Relaxed crystal structures

Hf3Co4Si4 (Immm), relaxed in r2SCAN:
{"group": "Immm", "cell": {"a": 3.767, "b": 6.388, "c": 12.539}, "sites": [["Hf", "2a", 0, 0, 0], ["Hf", "4j", 0.5, 0, 0.3721], ["Co", "8l", 0, 0.3019, 0.3241], ["Si", "4h", 0, 0.1955, 0.5], ["Si", "4i", 0, 0, 0.2167]]}

TiW2Si6 (I4/mmm), relaxed in r2SCAN:
{"group": "I4/mmm", "cell": {"a": 3.199, "c": 23.884}, "sites": [["Ti", "2a", 0, 0, 0], ["W", "4e", 0, 0, 0.3319], ["Si", "4e", 0, 0, 0.1119], ["Si", "4e", 0, 0, 0.222], ["Si", "4e", 0, 0, 0.4421]]}
